Relaxed crystal structures

Be7BP3 (Amm2), relaxed in r2SCAN:
{"group": "Amm2", "cell": {"a": 3.49, "b": 6.959, "c": 10.025}, "sites": [["B", "2a", 0, 0, 0], ["P", "2a", 0, 0, 0.4982], ["P", "4e", 0.5, 0.2477, 0.2506], ["Be", "2b", 0.5, 0, 0.1126], ["Be", "2b", 0.5, 0, 0.8929], ["Be", "2b", 0.5, 0, 0.6231], ["Be", "4d", 0, 0.2309, 0.1153], ["Be", "4d", 0, 0.2356, 0.8849]]}
